Relaxed structures: SbTi on amorphous HfO2

The learned potential PET-MAD made the oxide and the electrode by melting and quenching. DFT then relaxed the atoms toward forces of 0.1 eV/Å.

A periodic stack of oxide and electrode (Hf42O84Sb26Ti26), relaxed in r2SCAN:
178
Lattice="10.5 0 0 0 10.5 0 0 0 26.8663" pbc="T T T"
O 9.636 0.245 0.017
Hf 2.729 2.079 0.032
O 1.382 6.069 0.045
O 3.756 3.961 0.122
O 6.186 4.842 0.076
O 8.401 3.298 0.339
O 4.245 8.538 0.536
Hf 6.463 2.718 0.556
Hf 5.109 10.341 0.724
O 9.621 5.467 0.943
Hf 5.763 6.959 0.869
O 6.812 8.969 1.061
O 4.52 1.784 1.241
O 9.535 8.306 1.193
O 1.674 8.447 1.223
O 1.911 0.716 1.353
Hf 10.335 3.541 1.405
O 3.788 6.362 1.442
Hf 0.173 10.105 1.67
O 2.008 3.157 1.789
Hf 0.391 6.812 1.875
Hf 3.754 4.426 2.142
O 7.252 6.2 2.084
O 5.68 3.707 2.246
O 6.952 1.594 2.284
O 10.131 1.73 2.272
Hf 3.453 8.34 2.625
O 4.317 10.244 2.606
Hf 7.921 8.276 2.676
O 0.502 4.875 2.857
O 5.484 7.812 2.866
O 8.926 10.061 2.866
O 1.931 7.03 3.33
Hf 2.093 1.534 3.365
Hf 5.244 1.694 3.538
O 9.498 7.208 3.531
Hf 8.499 1.42 3.606
Hf 6.923 4.672 3.639
O 3.571 3.082 3.73
O 8.691 3.562 3.697
O 1.062 10.194 3.655
O 4.841 5.452 3.825
O 6.67 0.726 4.586
O 7.366 8.589 4.583
O 0.854 2.315 4.656
Hf 0.268 4.194 4.689
O 3.679 8.332 4.678
O 3.629 0.908 4.757
O 5.909 3.293 4.839
Hf 5.527 7.345 4.947
O 7.228 6.072 5.023
O 2.138 4.9 5.148
Hf 2.315 6.934 5.344
O 9.077 0.714 5.416
Hf 9.054 7.148 5.503
Hf 4.184 4.268 5.554
O 0.624 7.957 5.604
Hf 0.225 9.963 5.563
O 9.864 5.407 5.907
O 4.181 6.266 6.057
Hf 7.322 10.075 6.135
O 9.059 8.935 6.462
O 1.674 0.08 6.624
Hf 3.526 0.783 6.748
O 6.144 8.282 6.707
O 3.507 2.784 6.85
O 5.442 0.145 7.008
Sb 5.632 5.035 8.3
Ti 5.551 9.105 8.291
Sb 2.256 5.929 8.383
Ti 3.438 3.467 8.725
Sb 8.033 2.076 8.853
Sb 2.971 8.807 9.054
Sb 0.837 2.308 9.286
Sb 8.113 9.732 9.31
Sb 9.993 6.308 9.357
Sb 4.416 1.199 10.026
Ti 6.287 3.413 10.504
Ti 4.274 6.427 10.487
Ti 1.328 4.677 10.661
Ti 9.252 3.695 10.766
Sb 7.475 5.824 10.974
Ti 1.682 7.482 11.076
Sb 6.011 8.524 11.124
Ti 6.851 0.655 11.441
Sb 0.696 9.974 11.379
Sb 3.784 3.898 11.591
Ti 1.959 1.847 11.875
Ti 3.547 9.899 11.872
Ti 10.06 6.321 12.272
Sb 7.496 3.015 12.945
Ti 5.543 5.365 13.046
Ti 5.016 1.88 13.194
Sb 0.203 3.664 13.18
Ti 2.155 5.572 13.188
Sb 3.804 7.666 13.447
Sb 8.889 10.172 13.41
Ti 1.069 8.298 13.847
Ti 6.04 9.418 13.767
Sb 7.777 6.569 13.97
Sb 2.667 0.734 14.319
Ti 10.192 5.795 15.026
Ti 7.465 1.333 15.213
Sb 4.088 4.262 15.201
Ti 6.829 4.139 15.353
Ti 5.526 7.049 15.584
Ti 8.401 8.694 15.578
Ti 2.521 6.551 15.833
Ti 4.839 1.606 15.918
Ti 3.381 9.073 15.955
Sb 9.596 3.252 16.289
Sb 0.45 8.195 16.58
Sb 6.053 9.73 16.61
Sb 7.782 6.297 17.116
Sb 6.734 2.462 17.736
Ti 10.472 5.519 17.797
Ti 5.409 4.901 17.916
Sb 4.163 7.472 18.095
Sb 2.572 5.027 18.249
O 9.985 5.92 19.625
O 6.203 4.831 19.727
O 2.389 0.74 19.99
Hf 7.95 5.953 20.26
O 7.419 7.757 20.339
O 5.264 9.88 20.645
Hf 1.027 1.88 20.793
O 1.466 3.779 20.872
O 9.63 1.644 21.024
Hf 3.857 0.537 21.296
O 4.189 2.658 21.315
Hf 0.765 5.682 21.274
Hf 5.779 3.911 21.484
Hf 6.685 8.988 21.7
O 2.787 5.897 21.844
O 9.338 5.426 21.879
O 8.68 9.734 21.857
O 6.939 5.469 22.04
O 7.321 2.924 22.265
O 2.746 9.518 22.294
O 0.743 7.513 22.451
Hf 8.496 1.173 22.565
O 1.965 1.755 22.559
Hf 2.792 3.739 22.647
O 6.604 0.376 22.725
O 5.028 7.855 22.9
Hf 2.894 7.575 22.964
O 4.678 4.446 23.168
O 0.969 4.607 23.185
O 7.812 7.836 23.231
Hf 9.757 8.688 23.239
Hf 8.371 4.484 23.306
O 4.239 0.837 23.42
O 0.118 0.056 23.669
O 9.326 2.675 23.865
Hf 2.49 0.131 24.073
Hf 6.305 7.29 24.368
Hf 5.902 0.712 24.631
O 6.928 5.233 24.589
O 2.494 6.277 24.611
O 8.23 0.455 24.678
O 2.818 3.539 24.749
O 2.579 8.745 24.82
O 9.527 5.179 24.964
Hf 10.069 1.367 25.238
Hf 4.796 4.459 25.245
Hf 1.096 4.842 25.159
O 9.532 8.471 25.164
O 6.244 9.22 25.169
O 5.825 2.715 25.346
O 1.54 1.079 25.539
O 4.75 6.593 25.738
O 4.031 0.528 25.927
O 7.381 7.206 26.282
Hf 8.155 9.37 26.252
O 0.576 3.174 26.393
Hf 2.808 7.399 26.357
Hf 8.168 5.324 26.481
O 6.698 0.754 26.685

A periodic stack of oxide and electrode (Hf42O84Sb26Ti26), relaxed in r2SCAN:
178
Lattice="10.5 0 0 0 10.5 0 0 0 27.0613" pbc="T T T"
Hf 0.867 3.433 0.039
O 9.328 7.334 0.03
O 2.818 1.158 0.052
O 7.234 8.849 0.085
O 4.54 9.181 0.173
O 5.444 3.597 0.253
Hf 1.113 0.004 0.539
O 9.478 0.444 0.613
O 7.798 5.229 0.661
Hf 4.383 5.358 0.741
O 2.936 6.932 0.797
Hf 7.852 3.263 0.911
Hf 0.769 6.97 0.893
Hf 7.528 7.222 1.196
O 5.488 1.064 1.26
Hf 3.811 2.456 1.315
O 5.522 6.921 1.54
O 1.82 2.981 1.819
O 9.789 2.982 1.776
O 2.419 9.468 1.899
Hf 4.121 8.461 2.045
O 4.131 4.328 2.409
O 0.375 5.538 2.377
O 0.193 8.082 2.43
O 0.742 0.507 2.482
Hf 9.279 0.921 2.649
O 7.534 2.336 2.673
O 8.233 7.655 2.917
O 7.646 10.315 3.122
O 4.046 1.897 3.206
Hf 5.951 1.045 3.29
O 4.941 9.729 3.264
Hf 0.654 3.62 3.456
Hf 1.261 9.319 3.633
O 7.111 5.067 3.763
O 3.22 7.86 3.804
Hf 9.825 6.625 3.904
O 9.675 2.141 4.347
O 2.123 4.879 4.34
Hf 3.808 3.643 4.414
O 9.887 10.027 4.363
O 9.718 4.684 4.527
O 1.958 2.503 4.7
O 5.944 2.678 4.686
Hf 7.97 3.519 4.794
Hf 7.76 8.993 4.785
O 0.855 7.489 4.892
O 2.515 10.238 4.953
O 5.994 8.043 5.097
O 6.123 0.14 5.241
O 4.508 5.467 5.174
Hf 2.727 6.626 5.237
Hf 6.526 6.044 5.332
O 8.414 7.122 5.323
Hf 4.386 9.303 5.355
Hf 9.514 0.798 6.033
Hf 2.469 1.304 6.212
O 7.892 1.985 6.314
O 4.005 2.74 6.324
O 7.274 4.557 6.334
Hf 5.782 1.666 6.517
O 3.536 7.909 6.474
O 8.406 9.765 6.468
O 4.212 0.263 6.83
O 0.697 1.072 7.002
Sb 6.39 7.484 8.712
Sb 4.167 5.814 9.282
Sb 6.115 1.152 9.518
Sb 1.812 7.612 9.463
Sb 9.504 3.194 9.816
Ti 4.246 9.081 9.824
Sb 9.849 9.195 10.345
Sb 2.827 0.984 10.389
Ti 7.048 9.29 10.681
Ti 0.148 1.212 11.294
Ti 7.115 3.093 11.29
Ti 5.945 6.385 11.328
Sb 1.248 4.12 11.426
Ti 0.071 6.641 11.504
Ti 2.973 6.522 11.865
Ti 1.973 9.281 11.86
Ti 5.005 1.033 12.177
Sb 8.194 5.449 12.498
Sb 4.859 8.617 12.524
Sb 7.893 0.801 12.571
Sb 4.802 4.07 12.742
Ti 2.608 2.183 13.034
Ti 9.689 3.044 13.059
Ti 9.172 8.772 13.084
Sb 0.623 0.378 13.888
Sb 1.019 7.481 13.882
Ti 7.113 2.907 14.249
Ti 6.153 6.459 14.169
Ti 3.103 9.309 14.614
Sb 1.232 4.001 14.839
Ti 9.282 5.96 14.95
Sb 4.665 1.238 15.094
Ti 8.559 0.605 15.194
Sb 7.697 8.452 15.468
Ti 4.029 3.995 15.786
Sb 4.062 6.802 15.81
Ti 10.425 9.114 16.082
Ti 1.59 1.454 16.196
Sb 7.087 4.721 16.326
Ti 1.479 6.367 16.448
Ti 9.618 3.594 16.486
Ti 5.205 9.237 16.597
Ti 6.839 1.888 16.964
Sb 2.406 9.204 17.32
Sb 9.6 1.056 17.685
Sb 9.658 6.792 17.712
Sb 1.967 3.937 17.904
Sb 5.216 3.883 18.358
Ti 8.323 9.143 18.441
Ti 3.288 6.587 18.733
Sb 5.844 0.127 18.914
Sb 5.996 7.629 18.907
O 1.908 7.207 19.836
O 9.153 9.16 20.153
O 1.632 0.009 20.415
O 3.415 5.388 20.64
O 4.095 2.186 20.743
Hf 0.858 8.758 20.846
Hf 1.441 5.266 20.931
O 1.275 3.186 21.232
Hf 2.411 1.502 21.422
Hf 5.23 5.341 21.417
O 6.284 3.575 21.486
O 0.057 6.776 21.478
O 7.845 1.183 21.666
Hf 5.69 1.445 21.763
O 9.439 4.302 21.841
Hf 8.159 9.784 21.853
O 6.028 9.871 22.103
O 5.107 7.276 22.291
O 2.273 8.609 22.372
O 10.254 9.349 22.492
O 7.174 5.703 22.575
O 3.878 0.642 22.776
Hf 9.116 6.4 22.783
Hf 7.764 3.585 22.912
O 1.711 5.033 22.899
Hf 4.307 9.066 22.887
Hf 0.359 3.358 23.182
O 1.542 1.626 23.325
O 4.53 5.072 23.319
O 7.954 8.209 23.262
O 6.35 2.128 23.564
O 9.227 2.253 23.858
O 9.387 4.854 24.089
Hf 5.876 6.478 24.148
Hf 0.951 8.67 24.087
O 9.996 7.261 24.486
Hf 2.845 4.981 24.636
O 5.003 8.357 24.63
O 2.225 6.99 24.715
O 3.791 3.064 24.752
O 6.918 4.352 24.775
O 2.702 9.685 24.768
Hf 2.813 1.28 24.933
O 1.279 3.706 24.995
O 10.093 9.87 25.124
O 7.59 10.379 25.148
Hf 5.704 2.839 25.294
Hf 8.467 8.58 25.346
O 7.443 6.767 25.428
O 4.848 0.887 25.451
Hf 9.145 1.23 25.605
O 4.49 6.097 25.765
Hf 9.002 5.455 25.946
Hf 3.388 8.044 25.998
O 0.719 1.508 26.111
O 9.263 3.372 26.42
O 7.26 1.879 26.532
O 1.369 8.643 26.709
Hf 6.078 10.488 26.705
O 0.375 5.381 26.753
O 2.852 4.264 26.947

A periodic stack of oxide and electrode (Hf42O84Sb26Ti26), relaxed in r2SCAN:
178
Lattice="10.5 0 0 0 10.5 0 0 0 27.2571" pbc="T T T"
Hf 8.198 9.302 0.209
Hf 5.342 6.7 0.338
O 1.543 0.191 0.437
O 9.65 7.893 0.486
O 4.184 0.202 0.57
O 1.196 5.103 0.855
O 6.592 8.439 0.998
O 6.771 0.716 1.12
O 4.681 3.169 1.122
O 1.702 7.877 1.075
O 6.753 5.53 1.346
O 3.695 5.656 1.447
O 4.143 8.221 1.38
O 9.257 4.787 1.522
O 10.115 2.125 1.621
O 2.298 2.947 1.677
O 9.186 9.973 1.886
Hf 5.394 9.833 2.211
Hf 2.38 0.909 2.256
Hf 0.447 3.895 2.328
Hf 8.269 1.312 2.503
Hf 10.389 8.336 2.511
O 7.364 3.077 2.761
Hf 3.92 3.94 2.854
Hf 3.174 7.18 2.912
O 4.12 0.682 3.025
O 1.43 9.759 3.038
Hf 7.854 5.038 3.078
O 8.892 6.975 3.171
O 1.152 6.809 3.341
O 6.928 10.456 3.511
O 4.559 5.697 3.705
O 1.991 4.352 3.762
O 4.596 8.636 3.752
O 1.621 1.691 3.979
O 9.574 4.002 3.963
O 9.11 1.155 4.406
O 9.916 8.982 4.471
O 4.413 3.111 4.62
O 7.213 5.801 4.867
Hf 0.745 10.473 4.911
O 2.964 7.203 5.045
Hf 1.335 5.901 5.239
Hf 8.632 7.355 5.163
Hf 7.402 0.124 5.418
Hf 2.141 2.945 5.622
Hf 9.408 2.842 5.682
Hf 4.107 8.992 5.659
Hf 4.755 5.734 5.753
O 2.291 9.771 5.826
O 5.407 0.201 5.858
O 10.224 6.684 6.03
O 7.642 8.813 6.017
O 7.42 2.123 6.103
O 0.527 4.092 6.069
O 2.948 4.896 6.147
O 0.401 1.603 6.184
Hf 5.218 2.272 6.311
O 5.009 7.478 6.559
O 3.358 2.049 6.838
O 5.515 4.244 7.027
Ti 5.781 4.234 8.931
Sb 8.617 4.393 8.897
Sb 8.236 0.007 9.164
Sb 5.63 1.404 9.277
Sb 7.099 6.86 9.349
Sb 3.065 4.447 9.44
Sb 0.527 8.767 9.645
Sb 3.518 8.499 9.751
Ti 7.828 2.328 10.797
Ti 1.377 6.113 10.834
Ti 4.512 6.266 10.94
Ti 10.243 0.545 11.44
Ti 5.407 10.01 11.375
Sb 10.426 3.469 11.486
Ti 8.344 8.882 11.5
Ti 8.082 5.42 11.611
Sb 5.747 3.851 11.851
Ti 1.71 8.929 12.131
Ti 2.772 3.826 12.151
Sb 3.108 0.718 12.453
Sb 6.17 7.606 12.619
Sb 10.041 7.101 12.728
Sb 7.612 0.634 12.942
Sb 2.784 6.509 13.257
Ti 8.167 3.416 13.431
Ti 5.198 1.867 13.749
Ti 0.621 4.723 13.882
Ti 9.913 9.688 13.88
Ti 5.271 5.381 14.092
Ti 3.795 8.893 14.426
Sb 10.412 1.827 14.566
Ti 8.029 6.499 14.593
Ti 6.738 9.226 14.707
Sb 3.169 3.591 14.912
Ti 0.938 7.813 15.072
Ti 2.504 0.775 15.412
Sb 6.62 3.664 15.7
Ti 7.901 1.128 15.875
Ti 2.639 6.091 16.147
Sb 5.203 0.466 16.158
Sb 5.427 7.191 16.212
Sb 10.11 5.546 16.293
Sb 8.928 8.753 16.322
Ti 1.158 3.211 16.68
Ti 0.331 0.285 17.093
Sb 2.5 8.842 17.136
Sb 9.035 2.9 17.818
Ti 0.287 7.53 18.122
Sb 2.643 1.506 18.186
Sb 1.955 5.004 18.718
Sb 8.8 0.27 18.857
Ti 0.443 2.618 19.671
O 0.132 7.746 20.049
Hf 0.986 9.55 20.545
O 1.162 1.261 20.902
O 2.992 9.619 20.877
O 5.054 0.627 21.007
O 3.872 3.173 21.069
O 6.825 8.374 21.063
O 10.094 3.132 21.287
O 8.652 5.769 21.261
O 4.741 6.807 21.288
Hf 3.139 1.242 21.36
O 6.347 4.378 21.414
O 7.568 2.052 21.542
Hf 3.575 5.139 21.588
Hf 4.942 9.1 21.568
O 9.923 10.261 21.635
O 1.759 5.691 21.946
Hf 6.699 6.404 21.879
Hf 0.013 6.649 21.892
Hf 5.693 2.449 22.021
Hf 8.357 3.835 22.048
Hf 8.116 9.62 22.193
O 1.07 8.344 22.42
Hf 10.475 1.436 22.863
O 8.874 7.91 22.917
O 1.897 0.395 23.03
O 6.24 10.003 22.969
O 4.017 1.722 23.158
O 4.431 4.787 23.371
O 4.051 8.745 23.376
O 1.375 3.015 23.556
O 7.4 5.169 23.594
O 8.659 0.473 23.662
O 9.225 2.966 23.736
O 10.045 5.682 23.657
O 6.381 7.398 23.677
O 6.465 2.754 23.904
Hf 2.199 9.078 23.919
Hf 2.639 1.749 24.648
Hf 8.262 6.759 24.565
Hf 0.268 4.159 24.834
Hf 5.82 9.095 24.772
O 0.482 0.992 24.921
Hf 5.64 4.436 24.865
Hf 7.956 1.757 25.043
O 3.075 10.366 25.355
O 6.272 0.496 25.621
O 7.695 8.526 25.572
O 1.7 5.341 25.698
O 1.622 8.165 25.68
O 4.137 2.795 25.762
O 6.858 5.896 26.022
O 9.469 5.811 26.086
O 9.428 3.169 26.217
O 4.633 8.184 26.164
O 1.597 2.828 26.253
O 4.449 5.325 26.323
O 6.841 3.158 26.441
O 8.852 0.57 26.564
Hf 0.154 1.435 26.89
Hf 0.711 6.731 26.94
Hf 2.918 4.217 27.124
Hf 2.947 9.162 27.085
Hf 5.407 1.735 27.15
Hf 8.107 4.659 27.165
